Relaxed structures: Fm-3m Pt(111) on Fm-3m Na2S(111)

3 cells of Pt(111) on 1 of Na2S(111), with [11-2] along [10-1]; the film is strained by −5.0% and −5.0% in the plane and +6.6% along its normal. The learned potential PET-MAD placed the film on the substrate, for up to three pairs of terminations. DFT then relaxed up to 6 Å on each side of the interface, with the rest of the substrate held and the rest of the film rigid, and the same atoms of each slab alone.

The interface (Na10Pt18S5), relaxed in r2SCAN+rVV10:
33
Lattice="4.5791 0 0 -2.2896 3.9656 0 0 0 44.8" pbc="T T F"
Na 2.295 1.322 6.859
S 0.008 2.645 7.712
Na 0.011 0.006 8.688
Na -0.006 2.64 10.541
S 0 0 11.472
Na 2.29 1.322 12.407
Na 0 0 14.276
S 2.29 1.322 15.211
Na 0 2.644 16.146
Na 2.29 1.322 18.015
S -0.006 2.644 18.943
Na 4.569 0 19.833
Na -0.027 2.647 21.789
S 4.551 0.004 22.582
Na 2.247 1.318 23.291
Pt 2.086 3.861 25.091
Pt -0.186 2.547 25.442
Pt 2.107 1.22 25.955
Pt 1.425 3.453 27.638
Pt -0.888 2.108 28.101
Pt 1.363 0.76 28.423
Pt 0.578 2.934 30.352
Pt 2.849 1.601 30.647
Pt 0.538 0.267 30.804
Pt 1.854 0.774 33.105
Pt -0.436 2.096 33.105
Pt 1.854 3.418 33.105
Pt 3.378 0.767 35.518
Pt 1.088 2.089 35.518
Pt -1.201 3.411 35.518
Pt 0.321 0.768 37.987
Pt 2.61 2.089 37.987
Pt 0.321 3.411 37.987

The strained slab of Fm-3m Pt(111) alone (Pt18), relaxed in r2SCAN+rVV10:
18
Lattice="4.5791 0 0 -2.2896 3.9656 0 0 0 25.6" pbc="T T F"
Pt 0.143 0.527 6.757
Pt 2.432 1.849 6.757
Pt 0.143 3.171 6.757
Pt 1.487 0.895 9.196
Pt -0.802 2.217 9.196
Pt 1.487 3.539 9.196
Pt 0.412 0.176 11.607
Pt 2.702 1.498 11.607
Pt 0.412 2.82 11.607
Pt 1.627 0.736 14.025
Pt -0.662 2.058 14.025
Pt 1.627 3.38 14.025
Pt 3.151 0.73 16.437
Pt 0.862 2.051 16.437
Pt -1.428 3.373 16.437
Pt 0.094 0.73 18.907
Pt 2.384 2.052 18.907
Pt 0.094 3.374 18.907
